Relaxed structures: Rb2TeO2F4

One point defect at a time was put into Rb2TeO2F4: F vacancy; Rb vacancy. The perfect cell has 36 atoms. Its lattice was held, and the atoms relaxed.

Rb2TeO2F4 (I4/m), relaxed in r2SCAN:
{"group": "I4/m", "cell": {"a": 5.932, "c": 9.843}, "sites": [["F", "8h", 0.1747, 0.2776, 0], ["O", "4e", 0, 0, 0.1836], ["Rb", "4d", 0, 0.5, 0.25], ["Te", "2a", 0, 0, 0]]}

A neutral F vacancy in Rb2TeO2F4 (I4/m), 36-atom cell, spin-polarized, relaxed in r2SCAN:
35
Lattice="-5.9317 -5.9317 0 -5.9317 5.9317 0 -5.9317 0 -9.8433" pbc="T T T"
F -12.919 -1.657 -9.813
F -10.235 -1.071 -9.752
Te -11.871 -0.023 -9.796
F -7.569 1.041 -9.837
F -10.804 1.606 -9.79
O -5.907 -0.03 -8.083
O -11.909 -0.004 -7.99
Rb -14.882 0.038 -7.505
Rb -11.845 -3.029 -7.434
Rb -8.868 0.064 -7.312
Rb -11.836 2.981 -7.332
O -8.833 3.081 -6.794
O -8.917 -2.996 -6.728
F -9.903 -4.688 -4.922
F -7.269 -4.048 -4.922
Te -8.917 -3.011 -4.922
F -10.59 -2.003 -4.922
F -7.892 -1.356 -4.922
F -9.871 1.49 -4.922
F -7.272 1.846 -4.922
Te -8.811 3.125 -4.922
F -10.611 3.997 -4.922
O -8.917 -2.996 -3.115
O -8.833 3.081 -3.049
Rb -5.904 -2.951 -2.511
Rb -8.868 0.064 -2.532
Rb -5.913 2.903 -2.409
Rb -3.019 0.038 -2.338
O -11.909 -0.004 -1.854
O -5.907 -0.03 -1.76
F -4.872 -4.326 -0.053
F -10.235 -1.071 -0.091
F -7.569 1.041 -0.006
F -6.988 4.275 -0.03
Te -5.939 5.909 -0.047

A neutral F vacancy in Rb2TeO2F4 (I4/m), 36-atom cell, spin-polarized, relaxed in PBEsol:
35
Lattice="-5.9544 -5.9544 0 -5.9544 5.9544 0 -5.9544 0 -9.8453" pbc="T T T"
F -12.92 -1.693 -9.822
Te -11.917 -0.014 -9.8
F -7.638 1.002 -9.828
F -10.897 1.659 -9.791
F -10.237 -1.017 -9.746
O -5.921 -0.022 -8.073
O -11.965 0.003 -7.983
Rb -14.939 0.031 -7.515
Rb -11.901 -3.034 -7.43
Rb -8.901 0.065 -7.316
Rb -11.88 3 -7.337
O -8.869 3.1 -6.806
O -8.954 -3.022 -6.739
F -9.855 -4.777 -4.923
F -7.244 -4.002 -4.923
Te -8.95 -3.038 -4.923
F -10.675 -2.093 -4.923
F -7.993 -1.326 -4.923
F -9.875 1.452 -4.923
F -7.26 1.904 -4.923
Te -8.859 3.129 -4.923
F -10.688 3.97 -4.923
O -8.954 -3.022 -3.106
O -8.869 3.1 -3.039
Rb -5.926 -2.955 -2.508
Rb -8.901 0.065 -2.53
Rb -5.947 2.921 -2.415
Rb -3.03 0.031 -2.33
O -11.965 0.003 -1.862
O -5.921 -0.022 -1.772
F -4.942 -4.295 -0.055
F -10.237 -1.017 -0.099
Te -11.917 -0.014 -0.046
F -7.638 1.002 -0.018
F -6.966 4.262 -0.024

A neutral Rb vacancy in Rb2TeO2F4 (I4/m), 36-atom cell, spin-polarized, relaxed in r2SCAN:
{"group": "I-4", "cell": {"a": 8.389, "c": 19.687}, "sites": [["F", "8g", 0.0171, 0.2898, 0.129], ["F", "8g", 0.0174, 0.805, 0.869], ["F", "8g", 0.0319, 0.3055, 0.6256], ["F", "8g", 0.0324, 0.7849, 0.3761], ["O", "8g", 0.2318, 0.7653, 0.965], ["O", "8g", 0.2485, 0.2486, 0.2191], ["Rb", "2a", 0, 0, 0], ["Rb", "2c", 0, 0.5, 0.25], ["Rb", "2d", 0, 0.5, 0.75], ["Rb", "4e", 0, 0, 0.2568], ["Rb", "4f", 0, 0.5, 0.0027], ["Te", "8g", 0.243, 0.7567, 0.873]]}

A neutral Rb vacancy in Rb2TeO2F4 (I4/m), 36-atom cell, spin-polarized, relaxed in PBEsol:
{"group": "I-4", "cell": {"a": 8.421, "c": 19.691}, "sites": [["F", "8g", 0.0175, 0.2966, 0.1295], ["F", "8g", 0.0177, 0.8116, 0.8676], ["F", "8g", 0.0329, 0.3119, 0.6252], ["F", "8g", 0.0339, 0.7915, 0.3771], ["O", "8g", 0.2291, 0.7678, 0.9654], ["O", "8g", 0.2495, 0.2497, 0.2196], ["Rb", "2a", 0, 0, 0], ["Rb", "2c", 0, 0.5, 0.25], ["Rb", "2d", 0, 0.5, 0.75], ["Rb", "4e", 0, 0, 0.2577], ["Rb", "4f", 0, 0.5, 0.0028], ["Te", "8g", 0.2425, 0.7572, 0.8731]]}
